Relaxed surfaces of Zn2V2O7 (C2/m)

Miller indices refer to the conventional cell with roughly a = 6.6 Å, b = 8.4 Å, c = 5.0 Å, beta = 104.0°. A slab's termination, or an adsorbate's site, needn't be the most stable one. Unless it was free, the lattice is the bulk crystal's, which may come from another functional.

A (110) slab with H added as an adsorbate (1 H, 14 O, 4 V and 4 Zn atoms, net moment 1 μB), relaxed in r2SCAN+U with the first 7 atoms held:
23
Lattice="4.982 0 0 0.8505 5.2756 0 0 0 23.9022" pbc="T T F"
O 2.258 1.794 6.011
O 4.919 4.715 6.189
Zn 0.846 3.031 6.721
V 3.323 0.806 6.89
O 4.498 1.804 7.673
O 2.291 0.163 8.157
O 1.466 3.3 8.581
V 2.447 4.432 9.379
Zn 4.96 2.064 9.73
O 3.786 3.696 10.153
O 0.672 0.224 10.331
O 3.425 1.181 11.043
O 1.146 2.943 11.269
Zn 4.996 4.645 11.657
V 2.516 2.232 12.021
O 3.484 3.411 12.766
O 1.947 1.197 13.314
O 5.416 4.985 13.67
V 0.738 0.772 14.524
Zn 4.195 3.746 14.541
O 4.913 2.084 15.275
O 2.681 4.734 15.506
H 2.158 4.054 15.949

A (110) slab with H added as an adsorbate (1 H, 14 O, 4 V and 4 Zn atoms), relaxed in r2SCAN+U with the first 7 atoms held:
23
Lattice="4.982 0 0 0.8505 5.2756 0 0 0 23.9022" pbc="T T F"
O 2.258 1.794 6.011
O 4.919 4.715 6.189
Zn 0.846 3.031 6.721
V 3.323 0.806 6.89
O 4.498 1.804 7.673
O 2.291 0.163 8.157
O 1.466 3.3 8.581
V 2.444 4.429 9.375
Zn 5 2.081 9.746
O 3.8 3.692 10.124
O 0.668 0.253 10.308
O 3.459 1.231 11.177
O 1.203 3.012 11.283
Zn 5.009 4.677 11.603
V 2.595 2.373 12.087
O 3.567 3.639 12.75
O 2.002 1.514 13.489
O 5.536 5.133 13.704
Zn 4.236 3.872 14.541
V 0.757 0.883 14.571
O 5.006 2.25 15.277
O 2.839 4.955 15.513
H 2.451 4.464 16.243

A (110) slab with H added as an adsorbate (1 H, 14 O, 4 V and 4 Zn atoms, net moment 1 μB), relaxed in r2SCAN+U with the first 7 atoms held:
23
Lattice="4.982 0 0 0.8505 5.2756 0 0 0 23.9022" pbc="T T F"
O 2.258 1.794 6.011
O 4.919 4.715 6.189
Zn 0.846 3.031 6.721
V 3.323 0.806 6.89
O 4.498 1.804 7.673
O 2.291 0.163 8.157
O 1.466 3.3 8.581
V 2.439 4.436 9.385
Zn 5.043 2.126 9.728
O 3.802 3.697 10.122
O 0.65 0.289 10.282
O 1.244 3.055 11.236
O 3.426 1.211 11.351
Zn 5.033 4.678 11.648
V 2.56 2.414 12.162
O 3.613 3.644 12.766
O 1.885 1.739 13.588
O 5.727 4.884 13.729
V 0.996 0.554 14.646
Zn 4.316 3.765 14.576
O 4.898 2.05 15.395
O 3.065 4.977 15.481
H 4.2 1.728 15.978

A (110) slab with H added as an adsorbate (1 H, 14 O, 4 V and 4 Zn atoms, net moment 1 μB), relaxed in r2SCAN+U with the first 7 atoms held:
23
Lattice="4.982 0 0 0.8505 5.2756 0 0 0 23.9022" pbc="T T F"
O 2.258 1.794 6.011
O 4.919 4.715 6.189
Zn 0.846 3.031 6.721
V 3.323 0.806 6.89
O 4.498 1.804 7.673
O 2.291 0.163 8.157
O 1.466 3.3 8.581
V 2.45 4.429 9.373
Zn 4.999 2.077 9.75
O 3.81 3.697 10.111
O 0.669 0.236 10.315
O 3.442 1.223 11.162
O 1.182 2.969 11.303
Zn 5.004 4.662 11.613
V 2.567 2.327 12.107
O 3.547 3.601 12.729
O 2.064 1.455 13.502
O 5.524 5.1 13.674
Zn 4.193 3.884 14.527
V 0.709 0.879 14.574
O 5.021 2.296 15.258
O 2.811 4.935 15.511
H 2.409 4.411 16.21

A (110) slab (14 O, 4 V and 4 Zn atoms), relaxed in r2SCAN+U with the first 7 atoms held:
22
Lattice="4.982 0 0 0.8505 5.2756 0 0 0 23.9022" pbc="T T F"
O 2.258 1.794 6.011
O 4.919 4.715 6.189
Zn 0.846 3.031 6.721
V 3.323 0.806 6.89
O 4.498 1.804 7.673
O 2.291 0.163 8.157
O 1.466 3.3 8.581
V 2.434 4.443 9.387
Zn 4.989 2.106 9.713
O 3.778 3.707 10.182
O 0.677 0.281 10.292
O 3.454 1.204 11.106
O 1.202 3.055 11.217
Zn 4.972 4.655 11.685
V 2.546 2.318 12.01
O 3.513 3.461 12.817
O 1.839 1.321 13.24
O 5.464 4.957 13.724
V 0.808 0.679 14.508
Zn 4.134 3.731 14.678
O 5.044 2.047 15.208
O 2.722 4.968 15.387
